Relaxed point defects in In3AsS3 (Cm)

Each is one defect in a periodic cell, named by the atoms that it adds and removes. Nearby atoms may have rearranged, and its site needn't be the most stable one. Unless it was free, the lattice is the bulk crystal's, which may come from another functional.

One interstitial In atom (As8In25S24, charge -3), loosely relaxed in r2SCAN+rVV10:
57
Lattice="1.3546 8.1171 -6.9291 1.3546 -8.1171 -6.9291 -13.6337 0 0.1249" pbc="T T T"
In -10.812 0.008 -13.632
S -8.519 0.418 -13.111
S -5.812 1.586 -11.961
S 1.078 0.119 -11.919
S -5.548 -2.154 -11.77
In 1.599 -1.988 -10.63
In 1.744 2.03 -10.473
In -5.034 -0.104 -10.429
S -9.535 -1.834 -10.236
S -2.506 -4.054 -9.914
S -2.591 0.074 -9.857
S -9.473 2.078 -9.691
S -2.006 4.111 -9.562
In -8.894 -4.061 -9.14
In -8.985 -0.11 -8.465
As -6.062 4.036 -8.53
In -2.164 -6.099 -8.423
In -2.223 -1.983 -8.407
As 0.429 -6.228 -8.345
As 0.374 -2.002 -8.338
As -6.405 -4.107 -8.232
As -6.379 0.051 -8.246
As 0.584 1.929 -8.161
In -2.028 2.021 -8.232
As 0.607 6.098 -8.151
In -2.013 6.166 -8.179
In -8.698 4.043 -8.132
In 1.212 -4.12 -7.128
S -10.032 -3.787 -6.953
In -5.592 -1.988 -6.91
In -5.4 2.125 -6.922
In -5.403 5.962 -6.913
In -5.469 -6.138 -6.832
In -12.184 -0.134 -6.737
In -12.188 4.005 -6.729
S -3.116 -6.063 -6.222
S -3.258 -2.141 -6.247
S -9.857 -0.14 -6.203
S -3.135 1.815 -6.116
S -3.14 6.219 -6.067
S -9.889 4.093 -6.015
S -0.231 -0.181 -4.968
S -0.248 4.013 -4.971
S -0.082 -4.07 -4.932
S -7.05 -1.849 -4.888
S -6.886 2.061 -4.851
In -8.964 -4.27 -4.491
In -5.488 -4.148 -4.228
In 0.304 1.928 -3.697
In 0.468 -2.08 -3.517
In -6.358 0.016 -3.509
In -6.312 4.015 -3.431
S -10.843 1.821 -3.232
S -3.906 -0.058 -2.913
S -10.758 -2.085 -2.738
In -10.265 0.077 -1.467
As -7.651 -0.045 -1.29

One interstitial In atom (As8In25S24, charge +2, atomic moments summing to 0.7 μB), loosely relaxed in r2SCAN+rVV10:
57
Lattice="1.3546 8.1171 -6.9291 1.3546 -8.1171 -6.9291 -13.6337 0 0.1249" pbc="T T T"
S -8.619 -0.043 -13.19
S 1.152 -0.022 -11.917
S -5.631 -2 -11.815
S -5.686 2.049 -11.815
In 1.763 -2.033 -10.578
In 1.776 2.01 -10.618
In -4.995 0.035 -10.493
In -4.956 -3.948 -10.417
S -2.526 -0.054 -10.167
S -9.368 2.006 -10.179
S -2.521 -4.109 -10.084
S -9.391 -2.105 -10.086
S -2.537 4.029 -10.148
In -8.856 -0.018 -8.763
In -8.857 4.023 -8.759
In -2.141 1.991 -8.684
In -2.167 -2.038 -8.612
In -2.165 6.037 -8.589
In -2.214 -6.1 -8.518
In -8.961 -3.992 -8.422
As 0.436 -2.1 -8.377
As 0.463 2.013 -8.407
As 0.442 6.119 -8.363
As 0.384 -6.101 -8.304
As -6.366 -3.993 -8.259
As -6.312 0.072 -8.266
As -6.316 4.167 -8.27
In 1.223 -0.04 -7.072
In 1.232 4.06 -7.061
In 1.342 -4.095 -6.989
In -5.346 2.144 -6.998
In -5.494 -5.993 -6.874
In -5.446 -1.961 -6.898
In -5.434 6.219 -6.878
S -9.968 -0.158 -6.526
S -3.037 1.844 -6.453
S -9.957 4.122 -6.508
S -3.112 -2.197 -6.41
S -3.112 5.876 -6.383
S -3.177 -6.276 -6.332
S -9.972 -4.07 -6.259
In -9.444 1.974 -5.185
S -0.193 -4.073 -4.986
S -0.162 -0.026 -4.986
S -0.174 4.048 -4.99
S -6.987 -2.005 -4.888
S -6.773 2.056 -4.854
In -6.359 -4.056 -3.57
In 0.413 -2.059 -3.639
In 0.244 2.017 -3.622
In -6.315 -0.069 -3.476
S -10.74 -1.997 -3.15
S -3.878 -0.024 -3.129
S -10.922 2.017 -2.897
In -10.316 -0.101 -1.498
As -7.725 0.088 -1.326
In -0.017 0.013 -0.056

One interstitial As atom (As9In24S24, charge +1), loosely relaxed in r2SCAN+rVV10:
57
Lattice="1.3546 8.1171 -6.9291 1.3546 -8.1171 -6.9291 -13.6337 0 0.1249" pbc="T T T"
S -8.818 0.072 -13.362
S 1.183 -0.031 -11.851
S -5.63 -1.996 -11.781
S -5.539 2.022 -11.763
In -11.308 2.031 -10.787
In 1.843 -2.065 -10.575
In -5.041 -0.002 -10.377
S -2.635 -4.047 -10.194
S -2.582 0.018 -10.098
S -2.584 4.045 -10.101
S -9.35 -1.957 -9.849
S -9.419 2.039 -9.059
In -2.195 -2.035 -8.674
In -8.885 -4.093 -8.606
In -1.959 2.031 -8.599
As 0.686 2.02 -8.605
As 0.391 -1.922 -8.451
As 0.363 -6.107 -8.415
As 0.396 5.96 -8.449
As -6.337 -4.07 -8.17
As -6.27 -0.036 -8.101
As -6.275 4.063 -8.101
In -8.864 -0.173 -8.034
In -8.866 4.255 -8.03
In 0.999 -3.982 -7.104
In 1.34 0.071 -7.028
In 1.345 3.965 -7.024
In -5.38 -6.107 -6.855
In -5.355 -2.061 -6.785
In -5.323 2.011 -6.805
In -5.347 6.078 -6.787
S -3.031 -6.034 -6.464
S -10.191 -4.114 -6.437
S -3.005 -2.158 -6.405
S -2.968 2.088 -6.395
S -3.006 6.323 -6.419
S -10.122 -0.551 -6.03
S -10.126 4.613 -6.021
As -10.181 -6.077 -5.191
S -0.179 -0.001 -4.991
S -0.179 4.055 -4.992
S -0.18 -4.034 -4.924
S -7.012 2.022 -4.897
S -6.991 -2.076 -4.85
In 0.376 2.029 -3.665
In 0.485 -1.998 -3.649
In -6.467 -0.006 -3.522
In -6.468 4.054 -3.522
In -6.397 -4.066 -3.446
S -3.988 -0.007 -3.271
S -10.756 2.037 -3.135
S -10.708 -2.085 -2.915
In -3.58 2.027 -1.8
In -3.544 -2.02 -1.75
In -10.235 0.052 -1.679
As -7.688 -0.022 -1.24
In -0.333 -0.106 -0.165

One interstitial As atom (As9In24S24, charge +3), loosely relaxed in r2SCAN+rVV10:
57
Lattice="1.3546 8.1171 -6.9291 1.3546 -8.1171 -6.9291 -13.6337 0 0.1249" pbc="T T T"
S -8.592 0.575 -13.178
S -5.726 -2.067 -11.859
S 1.128 0.117 -11.938
S -5.771 2.154 -11.769
In 1.695 -1.961 -10.661
In -5.132 0.032 -10.6
In 1.917 2.027 -10.563
S -9.401 -1.953 -10.456
S -2.646 0.104 -10.288
S -2.606 -4.095 -10.239
In -5.153 4.055 -10.24
S -9.263 2.01 -9.943
S -2.586 4.204 -9.94
In -9.011 -3.875 -8.93
In -2.554 -1.967 -8.784
In -8.874 -0.161 -8.785
In -2.044 1.93 -8.676
As -6.478 -4.167 -8.554
As 0.173 -1.98 -8.607
In -2.175 -5.843 -8.491
As 0.549 2.067 -8.373
As 0.432 -6.043 -8.26
As -6.29 -0.216 -8.277
In -8.914 3.983 -8.285
In -2.045 6.216 -8.345
As 0.577 6.105 -8.211
As -6.331 3.863 -8.003
As -5.137 -2.295 -7.886
In 1.086 -3.843 -7.114
In 1.093 -0.108 -7.109
In -5.687 -6.05 -6.884
In -12.231 -8.051 -6.783
In -5.289 1.744 -6.818
In -5.416 5.997 -6.814
S -10.058 -3.063 -6.668
In -12.25 4.031 -6.749
S -10.064 -0.967 -6.621
S -2.987 2.248 -6.484
S -3.382 -5.409 -6.306
S -2.243 -1.524 -6.339
S -9.98 3.476 -6.184
S -3.123 6.352 -6.208
In -3.993 -2.928 -5.496
S -6.958 1.765 -4.961
S -0.253 4.071 -4.989
S -0.038 -4.008 -4.879
S 0.015 0.015 -4.852
S -6.446 -2.112 -4.805
In -6.418 3.906 -3.791
In 0.359 2.118 -3.581
In 0.532 -2.006 -3.504
In -6.29 -0.063 -3.399
S -10.805 2.043 -3.057
S -3.854 0.136 -2.883
S -10.673 -2.068 -2.799
In -10.29 0.07 -1.451
As -7.693 -0.07 -1.237

One interstitial As atom (As9In24S24, charge -1), loosely relaxed in r2SCAN+rVV10:
57
Lattice="1.3546 8.1171 -6.9291 1.3546 -8.1171 -6.9291 -13.6337 0 0.1249" pbc="T T T"
S -7.244 -0.71 -12.392
S 1.143 0.008 -11.9
S -5.598 2.263 -11.794
S -5.029 -2.332 -11.571
In -5.527 0.016 -10.657
In 1.756 2.035 -10.552
In 1.647 -2.023 -10.531
S -9.519 -1.87 -10.067
S -2.907 0.089 -10.135
S -2.524 4.154 -10.123
S -2.434 -4.199 -10.021
S -9.427 2.146 -9.938
In -2.35 -1.963 -8.758
In -8.979 -3.96 -8.703
In -2.28 2.044 -8.688
In -2.022 -6.141 -8.466
In -9.087 0.065 -8.451
In -8.948 4.222 -8.48
As 0.255 -2.105 -8.37
As 0.328 1.941 -8.395
As 0.566 -6.262 -8.264
As -6.503 -0.067 -8.258
As 0.545 6.014 -8.31
As -6.4 -4.177 -8.243
As -6.355 4.01 -8.224
In 1.31 -4.109 -7.053
In 1.183 -0.106 -7.021
In 1.3 3.888 -6.994
In -5.555 -2.102 -6.939
In -5.522 1.909 -6.909
In -5.325 5.95 -6.853
In -5.442 -6.176 -6.838
In -12.095 7.92 -6.712
S -10.002 -3.586 -6.54
S -3.21 -1.895 -6.499
S -3.189 2.231 -6.458
S -2.99 6.291 -6.442
S -3.11 -5.925 -6.33
S -10.158 0.298 -6.314
S -10.036 4.369 -6.33
As -9.842 -7.152 -6.246
S -0.232 4.04 -4.973
S -0.104 -4.019 -4.95
S -6.993 -1.977 -4.852
S -0.232 -0.013 -4.923
S -6.997 1.895 -4.848
In 0.509 -1.995 -3.594
In 0.414 2.046 -3.617
In -6.346 -3.936 -3.48
In -6.332 -0.038 -3.422
In -6.243 3.744 -3.383
S -10.724 2.208 -3.333
S -3.847 0.046 -3.164
S -10.668 -1.881 -3.082
In -3.386 -1.973 -1.7
In -10.284 0.25 -1.661
As -7.684 -0.109 -1.22

One interstitial As atom (As9In24S24, charge -3), loosely relaxed in r2SCAN+rVV10:
57
Lattice="1.3546 8.1171 -6.9291 1.3546 -8.1171 -6.9291 -13.6337 0 0.1249" pbc="T T T"
In -10.91 0.235 -13.497
S -8.501 -0.123 -13.3
S 0.712 -0.504 -12.148
S -5.211 1.968 -11.871
S -5.522 -2.058 -11.713
S -10.645 1.143 -10.973
In 0.554 1.971 -11.027
In 1.925 -1.904 -10.579
In -4.882 -0.012 -10.389
As -8.682 2.14 -10.391
In -4.907 3.97 -10.382
In -4.906 -4.051 -10.321
S -2.435 -3.926 -10.004
S -9.259 -1.977 -9.983
S -2.45 0.106 -9.816
S -2.489 4.049 -9.801
In -9.079 4.082 -8.71
In -8.797 0.21 -8.613
In -1.939 -1.992 -8.467
In -2.3 -6.045 -8.413
In -8.828 -3.925 -8.441
As 0.483 2.154 -8.364
In -2.009 6.154 -8.447
As 0.42 -5.995 -8.254
As 0.657 -1.919 -8.318
As -6.416 3.918 -8.275
As 0.588 6.312 -8.265
As -6.207 -0.173 -8.168
In -2.088 2.07 -8.19
As -6.235 -4.211 -8.112
In -4.886 -6.246 -6.979
In -12.139 0.172 -6.895
In -12.248 4.2 -6.876
In -5.499 5.916 -6.937
In -12.236 -3.97 -6.785
In -5.272 -2.178 -6.824
In -5.508 1.929 -6.839
S -9.794 0.031 -6.406
S -9.885 4.101 -6.433
S -9.885 -4.14 -6.281
S -2.947 -1.975 -6.277
S -3.201 6.271 -6.343
S -3.232 2.211 -6.101
S -2.593 -5.906 -5.868
S -0.01 0.185 -4.961
S -0.065 -3.747 -4.925
S -0.013 4.072 -4.893
S -6.801 -2.096 -4.798
S -6.9 2 -4.72
In 0.525 -1.828 -3.573
In 0.525 2.113 -3.476
In -6.242 -0.058 -3.412
S -10.635 -1.857 -3.146
S -3.777 -0.045 -3.112
S -10.635 2.148 -3.017
In -10.212 0.09 -1.594
As -7.635 -0.046 -1.242

One interstitial As atom (As9In24S24, charge -2, atomic moments summing to 0.6 μB), loosely relaxed in r2SCAN+rVV10:
57
Lattice="1.3546 8.1171 -6.9291 1.3546 -8.1171 -6.9291 -13.6337 0 0.1249" pbc="T T T"
In -10.775 0.198 -13.466
S -8.385 -0.214 -13.286
S 0.691 -0.481 -12.28
S -5.379 1.975 -11.666
S -5.518 -2.081 -11.639
In 0.48 1.95 -11.21
S -10.656 1.121 -10.98
In 1.919 -1.853 -10.641
As -8.689 2.083 -10.373
In -4.887 -4.087 -10.295
In -4.896 -0.056 -10.276
In -4.922 4.029 -10.258
S -9.263 -2.017 -9.985
S -2.415 -3.988 -9.927
S -2.45 0.097 -9.837
S -2.484 4.095 -9.805
In -9.137 4.033 -8.7
In -8.82 0.161 -8.591
In -1.888 -6.015 -8.465
In -8.817 -3.962 -8.457
As 0.501 2.175 -8.484
In -1.913 -1.974 -8.43
As 0.68 -1.891 -8.367
In -1.993 6.169 -8.384
As 0.605 6.347 -8.307
As 0.703 -5.98 -8.244
In -2.053 2.08 -8.206
As -6.477 3.925 -8.203
As -6.206 -4.172 -8.076
As -6.24 -0.2 -8.085
In 1.34 4.199 -7.057
In -12.151 0.228 -6.948
In -5.503 5.877 -6.856
In -5.279 -6.267 -6.794
In -12.119 -3.874 -6.789
In -5.495 1.928 -6.832
In -5.233 -2.166 -6.739
S -9.829 -0.027 -6.394
S -9.947 4.038 -6.427
S -2.926 -5.843 -6.251
S -9.792 -4.166 -6.256
S -3.208 6.254 -6.294
S -2.916 -1.865 -6.236
S -3.217 2.241 -6.125
S -0.139 -3.756 -5.074
S -0.03 0.193 -5.014
S -0.044 4.103 -4.926
S -6.77 -2.06 -4.726
S -6.914 2.017 -4.713
In 0.475 -1.861 -3.651
In 0.604 2.127 -3.601
In -6.244 0.005 -3.39
S -10.68 -1.913 -3.164
S -3.789 0.08 -2.983
S -10.569 2.119 -3.047
In -10.228 0.045 -1.635
As -7.64 -0.108 -1.231

One interstitial S atom (As8In24S25, charge +2), relaxed in r2SCAN+rVV10:
57
Lattice="1.3546 8.1171 -6.9291 1.3546 -8.1171 -6.9291 -13.6337 0 0.1249" pbc="T T T"
S 1.296 0.008 -11.871
S -5.569 -1.985 -11.706
S -5.572 2.083 -11.704
In 1.798 -2.021 -10.508
In 1.795 2.048 -10.516
In -4.964 0.044 -10.381
S -2.506 4.076 -10.054
S -2.501 -4.042 -10.045
S -2.505 0.01 -10.016
S -9.373 2.045 -9.963
S -9.385 -2.018 -9.882
In -8.805 4.169 -8.772
In -8.812 -4.177 -8.735
In -2.218 -6.109 -8.595
In -2.156 -2.015 -8.513
In -2.166 2.063 -8.525
As 0.393 -6.205 -8.402
In -8.882 0.037 -8.42
As 0.411 6.227 -8.404
As 0.483 -1.967 -8.296
As 0.461 1.994 -8.316
As -6.303 -3.979 -8.168
As -6.306 0.087 -8.18
As -6.297 4.153 -8.169
In 1.095 -4.138 -7.095
In 1.11 4.148 -7.106
In -12.173 -8.104 -6.808
In -5.425 -5.998 -6.801
In -5.452 -1.915 -6.792
In -12.231 0.025 -6.782
In -5.45 2.112 -6.793
In -5.423 6.2 -6.805
S -10.044 -4.616 -6.51
S -10.027 4.596 -6.54
S -9.946 -6.673 -6.379
S -3.085 -6.221 -6.358
S -3.079 6.006 -6.359
S -9.923 6.651 -6.404
S -3.119 -2.183 -6.317
S -9.905 0.211 -6.25
S -3.105 1.981 -6.316
S -0.204 0.01 -4.989
S -0.164 -4.064 -4.932
S -0.136 4.089 -4.933
S -7.036 -2.015 -4.828
S -7.022 2.115 -4.817
In 0.437 -2.002 -3.651
In 0.422 2.022 -3.645
In -6.321 -3.997 -3.458
In -6.497 0.043 -3.492
In -6.318 4.096 -3.452
S -10.705 -1.943 -3.245
S -4.021 0.01 -3.184
S -10.721 1.941 -3.204
In -3.562 -1.967 -1.662
In -10.295 -0.019 -1.546
As -7.726 0.087 -1.217

One interstitial S atom (As8In24S25, charge -2), relaxed in r2SCAN+rVV10:
57
Lattice="1.3546 8.1171 -6.9291 1.3546 -8.1171 -6.9291 -13.6337 0 0.1249" pbc="T T T"
S 1.226 0.034 -11.861
S -5.577 -2.088 -11.797
S -5.644 1.984 -11.798
In -11.488 2.12 -10.597
In 1.861 -1.958 -10.52
In -5.152 -0.054 -10.391
S -9.289 -1.901 -10.216
S -2.425 -4.067 -10.101
S -2.615 4.07 -10.05
S -2.666 -0.015 -10.024
S -9.466 1.632 -9.166
In -8.847 -4.035 -8.905
In -2.078 -6.107 -8.579
In -2.002 -2.015 -8.584
In -2.059 2.046 -8.586
In -2.033 6.093 -8.567
As 0.535 2.163 -8.484
As 0.483 -5.921 -8.267
As -6.291 -4.1 -8.321
As 0.587 -1.916 -8.242
As -6.491 -0.116 -8.159
In -9.076 3.926 -8.241
As -6.43 4.013 -8.218
As 0.517 6.386 -8.169
In -9.14 -0.653 -7.864
In 1.259 4.196 -6.983
In -5.518 -6.157 -6.945
S -9.66 -3.028 -6.859
In -5.352 -2.069 -6.93
In 1.295 0.246 -6.892
In -5.479 1.954 -6.948
In -5.455 6.049 -6.936
In -11.97 -7.703 -6.603
In -12.151 -3.929 -6.64
S -9.806 7.416 -6.624
S -3.178 -6.212 -6.433
S -3.032 -2.257 -6.412
S -3.137 1.942 -6.423
S -3.129 6.081 -6.407
S -10.103 3.957 -6.06
S -10.15 0.169 -5.769
S -10.932 -5.68 -5.362
S -0.339 -3.938 -4.899
S -6.876 -2.055 -4.879
S -0.274 0.036 -4.899
S -6.908 2.01 -4.859
S -0.223 4.138 -4.914
In 0.295 2.078 -3.602
In -6.434 -4.096 -3.497
In 0.345 -2.018 -3.519
In -6.278 -0.027 -3.536
In -6.225 4.028 -3.533
S -3.836 -0.004 -3.18
S -10.785 -2.377 -3.147
S -10.827 1.951 -3.128
In -10.3 -0.209 -1.865
As -7.724 -0.068 -1.411

One interstitial S atom (As8In24S25, charge -4), relaxed in r2SCAN+rVV10:
57
Lattice="1.3546 8.1171 -6.9291 1.3546 -8.1171 -6.9291 -13.6337 0 0.1249" pbc="T T T"
S -8.744 0.341 -13.125
S 1.053 -0.089 -11.822
S -5.436 1.816 -11.838
S -5.625 -2.117 -11.668
S -9.252 -1.922 -10.571
In 1.905 -2.025 -10.413
In 1.615 1.933 -10.427
In -4.987 -0.093 -10.335
S -2.371 -4.04 -10.137
S -2.536 -0.018 -9.968
S -2.851 4.023 -9.992
S -9.644 1.543 -9.75
In -8.703 -3.802 -9.054
In -8.97 3.93 -8.891
In -1.767 -2.07 -8.556
In -2.248 6.019 -8.565
In -2.251 2.071 -8.518
As -6.218 -4.164 -8.235
As -6.428 -0.1 -8.188
As 0.31 1.92 -8.209
As 0.331 5.984 -8.197
As 0.592 -5.816 -8.092
As 0.779 -2.405 -8.087
In -9.13 -0.362 -8.149
As -6.42 3.922 -8.059
S -9.533 -2.625 -7.122
In -5.315 -6.271 -6.929
In -5.297 -2.084 -6.934
In 1.275 -0.167 -6.866
In -5.497 1.889 -6.801
In -12.246 3.901 -6.805
In -5.547 5.97 -6.825
S -9.924 4.471 -6.692
S -3.001 -5.951 -6.501
S -2.958 -2.036 -6.438
S -3.212 6.273 -6.358
S -3.159 2.009 -6.279
In -10.93 -4.773 -6.125
S -10.193 0.699 -6.145
S -6.784 -1.991 -4.912
S -0.308 0.002 -4.864
S -0.064 4.019 -4.866
S 0.231 -4.11 -4.847
S -6.974 2.012 -4.747
S -9.328 -4.098 -4.216
In -6.844 -4.138 -3.56
In 0.287 -2.028 -3.493
In -6.425 -0.054 -3.453
In 0.372 1.98 -3.454
In -6.158 4.007 -3.441
S -3.97 -0.08 -3.143
S -10.733 2.116 -3.063
S -10.95 -1.638 -2.971
In -3.256 1.961 -1.751
In -10.436 0.177 -1.439
As -7.809 -0.106 -1.27
In -0.199 0.021 -0.051

One interstitial S atom (As8In24S25, charge +1, atomic moments summing to 0.6 μB), loosely relaxed in r2SCAN+rVV10:
57
Lattice="1.3546 8.1171 -6.9291 1.3546 -8.1171 -6.9291 -13.6337 0 0.1249" pbc="T T T"
In -10.716 0.016 -13.669
S 1.299 0.024 -11.875
S -5.575 -2.028 -11.731
S -5.576 2.054 -11.734
In 1.784 -2.01 -10.504
In 1.783 2.065 -10.51
In -4.982 0.015 -10.414
S -2.515 -4.043 -10.057
S -2.517 4.097 -10.058
S -9.384 -2.013 -9.957
S -2.523 0.025 -10.043
S -9.378 2.058 -9.994
In -8.891 -4.13 -8.671
In -8.878 4.176 -8.715
In -2.169 -6.091 -8.569
In -2.175 6.141 -8.57
In -2.16 -2.016 -8.542
In -8.92 0.035 -8.477
In -2.169 2.063 -8.546
As 0.427 -6.192 -8.324
As 0.458 -1.969 -8.297
As 0.451 2.012 -8.306
As 0.425 6.239 -8.331
As -6.337 -4.065 -8.204
As -6.338 0.006 -8.22
As -6.337 4.076 -8.21
In 1.199 -4.097 -7.055
In 1.18 4.14 -7.064
In -5.444 -6.095 -6.844
In -5.474 -2.021 -6.847
In -12.258 0.026 -6.781
In -5.478 2.028 -6.846
In -5.443 6.094 -6.84
S -10.001 -4.358 -6.454
S -10.001 4.403 -6.489
S -9.902 -6.756 -6.419
S -3.103 -6.04 -6.353
S -3.101 6.129 -6.351
S -9.907 6.715 -6.411
S -3.131 -2.002 -6.342
S -9.914 0.093 -6.289
S -3.136 2.121 -6.347
S -0.148 -4.031 -4.92
S -0.184 0.033 -4.943
S -0.145 4.087 -4.917
S -7.014 -2.038 -4.845
S -7.009 2.065 -4.837
In 0.432 -1.983 -3.59
In 0.441 2.046 -3.579
In -6.333 -4.026 -3.477
In -6.457 0.011 -3.509
In -6.332 4.059 -3.47
S -10.711 -1.925 -3.213
S -3.996 0.025 -3.156
S -10.706 1.988 -3.206
In -10.31 0.016 -1.488
As -7.724 0 -1.255

One interstitial S atom (As8In24S25, charge -3, atomic moments summing to 0.7 μB), relaxed in r2SCAN+rVV10:
57
Lattice="1.3546 8.1171 -6.9291 1.3546 -8.1171 -6.9291 -13.6337 0 0.1249" pbc="T T T"
S -8.747 0.584 -13.12
S 1.074 -0.108 -11.853
S -5.481 1.878 -11.864
S -5.627 -2.118 -11.695
S -9.248 -1.892 -10.515
In 1.864 -2.053 -10.418
In -5.097 -0.063 -10.363
In 1.623 1.901 -10.446
S -2.356 -3.995 -10.115
S -2.638 0.073 -10.023
S -2.856 4.116 -9.984
S -9.666 1.528 -9.675
In -8.645 -3.947 -9.21
In -8.98 3.886 -8.783
In -1.857 -1.923 -8.601
In -1.845 -5.96 -8.533
In -2.296 2.131 -8.541
In -2.224 6.09 -8.53
As 0.374 5.984 -8.261
As -6.201 -4.17 -8.244
As 0.645 -2.381 -8.152
In -9.174 -0.534 -8.197
As -6.503 -0.119 -8.191
As 0.281 1.944 -8.249
As 0.735 -5.814 -8.076
As -6.414 3.956 -8.083
S -9.834 -3.057 -7.327
In -5.252 -6.239 -6.884
In -5.319 -2.07 -6.944
In 1.213 -0.169 -6.943
In 1.341 3.921 -6.946
In -5.543 1.889 -6.832
In -5.508 5.984 -6.819
S -9.945 4.281 -6.549
S -2.955 -5.853 -6.371
S -2.989 -1.977 -6.446
S -3.202 2.006 -6.307
S -3.181 6.277 -6.315
S -10.161 0.326 -6.129
In -10.915 -4.911 -5.952
S 0.364 -4.142 -4.912
S -6.815 -1.939 -4.912
S -0.287 -0.012 -4.875
S -0.084 4.006 -4.869
S -6.969 2.028 -4.749
S -9.413 -4.052 -4.185
In -6.85 -4.091 -3.583
In 0.38 -2.03 -3.545
In 0.433 1.967 -3.488
In -6.14 4.02 -3.452
In -6.321 -0.005 -3.449
S -10.657 1.992 -3.244
S -3.871 0.079 -3.013
S -10.915 -1.685 -2.753
In -10.336 0.262 -1.418
As -7.717 -0.069 -1.256
In -0.188 -0.007 -0.071

In in place of one As atom (As7In25S24, charge -2), loosely relaxed in r2SCAN+rVV10:
56
Lattice="1.3546 8.1171 -6.9291 1.3546 -8.1171 -6.9291 -13.6337 0 0.1249" pbc="T T T"
S -8.623 0.157 -13.294
S -5.544 -2.1 -11.89
S 1.226 -0.031 -11.864
S -5.547 1.978 -11.915
In 1.86 -2.023 -10.479
In -5.01 -0.028 -10.483
In 1.832 2.013 -10.535
In -5.093 3.941 -10.415
S -2.578 4.091 -10.159
S -2.617 -3.999 -10.102
S -2.457 0.05 -10.046
S -9.408 2.057 -9.925
S -9.386 -1.953 -9.809
In -2.197 -1.998 -8.564
In -2.098 2.114 -8.617
In -8.883 4.102 -8.508
In -8.925 -4.039 -8.427
As 0.427 -6.126 -8.338
As 0.412 -2.101 -8.342
As 0.482 2.002 -8.345
As 0.425 6.009 -8.317
As -6.35 -4.314 -8.201
In -6.314 -0.198 -8.165
In -8.967 0.121 -8.192
As -6.333 3.645 -8.179
In -5.408 -6.385 -6.963
In 1.331 -4.106 -6.971
In 1.192 -0.073 -6.951
In -5.444 5.731 -6.983
In -5.362 -2.286 -6.829
In -12.223 3.986 -6.842
In -4.99 1.611 -6.669
S -3.091 -5.999 -6.465
S -3.183 6.436 -6.521
S -2.849 2.68 -6.389
S -9.987 -3.992 -6.259
S -2.974 -2.18 -6.303
S -9.917 4.321 -6.326
S -10.202 0.215 -6.104
S -0.168 -4.083 -4.935
S -0.285 -0.011 -4.882
S -6.849 1.996 -4.872
S -0.07 4.07 -4.916
S -6.964 -2.164 -4.823
In 0.421 -2.046 -3.588
In -6.447 -0.069 -3.558
In 0.452 2.016 -3.59
In -6.481 4.048 -3.514
S -3.939 0.031 -3.246
S -10.752 -1.998 -3.102
S -10.731 2.086 -3.063
In -3.526 2.058 -1.753
In -3.527 -2.014 -1.743
In -10.304 0.028 -1.613
As -7.736 -0.271 -1.342
In -0.027 -0.062 -0.077

In in place of one As atom (As7In25S24, charge -1, atomic moments summing to 0.6 μB), loosely relaxed in r2SCAN+rVV10:
56
Lattice="1.3546 8.1171 -6.9291 1.3546 -8.1171 -6.9291 -13.6337 0 0.1249" pbc="T T T"
S -8.624 0.14 -13.257
S -5.537 -2.124 -11.915
S 1.175 -0.04 -11.883
S -5.558 1.981 -11.92
In -4.953 -0.061 -10.561
In 1.805 -2.037 -10.512
In 1.772 1.996 -10.538
S -2.572 4.071 -10.175
S -2.585 -4.019 -10.128
S -2.446 0.035 -10.088
S -9.428 -1.974 -9.858
S -9.455 2.01 -9.935
In -2.147 -2.018 -8.614
In -2.121 2.093 -8.63
In -8.88 4.038 -8.512
In -8.95 -4.028 -8.44
As 0.455 -6.142 -8.331
As 0.433 -2.125 -8.331
In -6.419 -0.038 -8.307
As 0.451 1.993 -8.332
As 0.464 5.995 -8.319
As -6.338 -4.074 -8.196
In -9.092 0.06 -8.227
As -6.302 3.608 -8.188
In -5.421 -6.206 -6.98
In -5.407 5.737 -6.993
In 1.33 8.039 -6.984
In 1.34 -4.133 -6.946
In 1.155 -0.079 -6.938
In -12.218 3.967 -6.836
In -5.334 -2.065 -6.747
S -3.087 -5.981 -6.481
In -5.051 1.546 -6.544
S -3.13 6.361 -6.535
S -2.892 2.559 -6.38
S -9.97 -3.972 -6.256
S -2.962 -2.068 -6.344
S -9.902 4.273 -6.332
S -10.225 0.204 -6.105
S -0.177 -4.077 -4.93
S -0.082 4.031 -4.923
S -6.973 -2.117 -4.81
S -0.265 -0.029 -4.844
S -6.908 1.983 -4.824
In 0.477 -2.066 -3.576
In 0.489 2.005 -3.578
In -6.431 -4.18 -3.51
In -6.457 -0.061 -3.469
In -6.434 4.054 -3.516
S -3.944 0.024 -3.255
S -10.693 -2.03 -3.084
S -10.687 2.064 -3.037
In -3.477 -2.027 -1.771
In -3.488 2.045 -1.754
In -10.306 -0.007 -1.572
As -7.726 -0.196 -1.256
